Relaxed structures from a DFT study of the aqueous cleavage of the Si-O bond of Si-OH at a corner of the cage Si4O6, whose other corners bear H (a cluster model of SiO2) by F⁻; 3 further explicit waters

They can include metastable forms and fragments. Learned potentials proposed many of the starting structures.

The reactants' complex (1 F, 10 H, 10 O and 4 Si atoms, charge -1, singlet), relaxed in B3LYP-D4 in a continuum of water:
25
pbc="F F F"
O -0.748 1.683 -2.768
Si -1.35 0.448 -1.837
O -0.344 -0.837 -2.138
Si 1.282 -0.626 -1.891
O 1.685 0.691 -2.818
Si 0.847 2.102 -2.575
O 1.011 2.422 -0.958
Si 0.56 1.265 0.133
O 0.766 1.697 1.641
O -1.013 0.897 -0.278
O 1.409 -0.094 -0.327
F 0.104 0.076 3.316
O -2.262 -0.332 2.14
O -1.238 -2.749 1.041
O 1.3 -1.944 2.037
H -2.756 0.162 -2.078
H 2.078 -1.811 -2.176
H 1.275 3.194 -3.436
H 0.495 1.029 2.41
H -1.435 -0.19 2.665
H -2.109 0.184 1.329
H -1.714 -1.966 1.392
H -0.317 -2.593 1.344
H 0.887 -1.237 2.593
H 1.587 -1.471 1.238

The products' complex (1 F, 10 H, 10 O and 4 Si atoms, charge -1, singlet), relaxed in B3LYP-D4 in a continuum of water:
25
pbc="F F F"
O -0.727 2.511 -1.764
Si -0.752 0.867 -2.011
O -2.204 0.373 -1.379
Si -2.421 0.749 0.233
O -2.381 2.415 0.28
Si -0.947 3.086 -0.217
O 0.229 2.395 0.686
Si 0.632 0.756 0.575
O 1.196 -2.529 -1.116
O 0.422 0.251 -1.045
O -1.079 0.234 0.985
F 2.258 1.114 0.278
O 1.152 -0.204 1.843
O 2.898 -2.22 1.077
O -1.054 -2.645 0.633
H -0.596 0.505 -3.415
H -3.679 0.218 0.751
H -0.957 4.543 -0.159
H 0.979 -1.589 -1.276
H 1.879 -2.49 -0.407
H 0.424 -0.63 2.319
H 2.361 -1.469 1.421
H 3.764 -1.836 0.875
H -0.301 -2.716 0.007
H -1.097 -1.687 0.826

An intermediate (1 F, 10 H, 10 O and 4 Si atoms, charge -1, singlet), relaxed in B3LYP-D4 in a continuum of water:
25
pbc="F F F"
O -0.339 -3.517 0.208
Si 0.237 -2.794 -1.181
O -1.097 -2.019 -1.817
Si -1.763 -0.86 -0.817
O -2.224 -1.711 0.542
Si -0.956 -2.452 1.335
O 0.172 -1.329 1.598
Si 0.977 -0.307 0.365
O 1.736 0.907 -0.624
O 1.291 -1.655 -0.733
O -0.572 0.133 -0.378
F 2.45 -0.547 1.193
O 0.639 1.134 1.698
O -0.653 3.24 0.738
O 0.517 2.995 -1.694
H 0.77 -3.786 -2.114
H -2.908 -0.205 -1.449
H -1.415 -3.153 2.534
H 2.665 1.04 -0.397
H 0.141 1.934 1.346
H 0.095 0.765 2.413
H -0.295 3.263 -0.188
H 0.984 2.179 -1.348
H -0.087 2.673 -2.379
H -0.366 4.07 1.147

A reactant or product on its own (1 F, 3 H, 6 O and 4 Si atoms, singlet), relaxed in B3LYP-D4 in a continuum of water:
14
pbc="F F F"
F -0.163 0.864 -3.147
Si -0.085 0.448 -1.631
O 0.97 1.374 -0.787
Si 1.143 1.03 0.836
O -0.401 1.107 1.436
Si -1.578 0.168 0.741
O -0.97 -1.375 0.785
Si 0.524 -1.666 0.128
O 1.533 -0.581 0.873
O 0.401 -1.105 -1.438
O -1.532 0.581 -0.875
H 2.094 1.893 1.518
H -2.894 0.312 1.342
H 0.96 -3.05 0.219
